Relaxed point defects in MgSb2O4 (P42/mbc)

Each is one defect in a periodic cell, named by the atoms that it adds and removes. Nearby atoms may have rearranged, and its site needn't be the most stable one. Unless it was free, the lattice is the bulk crystal's, which may come from another functional.

Sn in place of one Sb atom (Mg8O32Sb15Sn, charge +1), loosely relaxed in r2SCAN:
56
Lattice="0 8.5057 -5.9577 8.5057 0 -5.9577 -8.5057 0 -5.9577" pbc="T T T"
Sb 1.407 7.019 -14.868
O -3.111 7.654 -14.835
Mg -0.041 4.264 -13.467
O -1.599 5.673 -13.368
O 2.76 6.98 -13.373
Mg -4.365 8.493 -13.407
Mg 4.319 8.464 -13.409
Sn 1.263 1.724 -11.909
O -0.656 2.84 -11.911
O 0.831 5.28 -11.915
Sb 2.744 5.612 -11.915
Sb -1.591 7.067 -11.919
O -3.497 7.384 -11.915
O 5.242 7.391 -11.914
O -1.595 5.677 -10.469
O 2.763 6.979 -10.455
O -2.647 1.407 -10.405
Mg -0.038 4.266 -10.361
O 7.096 5.839 -10.397
O -5.769 6.954 -10.391
Mg -4.365 8.493 -10.424
Mg 4.319 8.466 -10.423
O 1.37 2.707 -10.207
Sb -5.642 2.753 -8.968
O 7.312 3.41 -8.976
Sb 5.656 5.737 -8.988
Sb 1.408 7.02 -8.959
O -3.114 7.65 -8.994
O 3.112 0.832 -8.865
Sb 2.865 2.752 -8.889
O -1.192 3.411 -8.894
O -7.38 5.104 -8.926
O 1.126 5.106 -8.943
Sb -2.849 5.734 -8.894
Sb -1.442 1.485 -8.795
O -7.152 2.691 -7.667
O 5.867 1.4 -7.469
O -1.417 5.832 -7.477
O 2.74 6.952 -7.481
O -2.911 1.582 -7.424
O 1.558 2.774 -7.381
Mg 0.018 4.255 -7.436
O -5.448 0.965 -5.959
O 3.559 1.199 -5.961
Sb 1.609 1.382 -5.95
Sb 5.819 2.685 -5.96
Sb -2.81 2.951 -5.958
O -0.883 3.117 -5.955
O 0.832 5.422 -5.958
Sb 2.768 5.648 -5.957
Sb -1.344 7.123 -5.962
O -2.911 1.584 -4.492
O 1.572 2.788 -4.531
Mg 0.02 4.257 -4.477
O 3.108 0.832 -3.054
Sb -1.438 1.484 -3.125
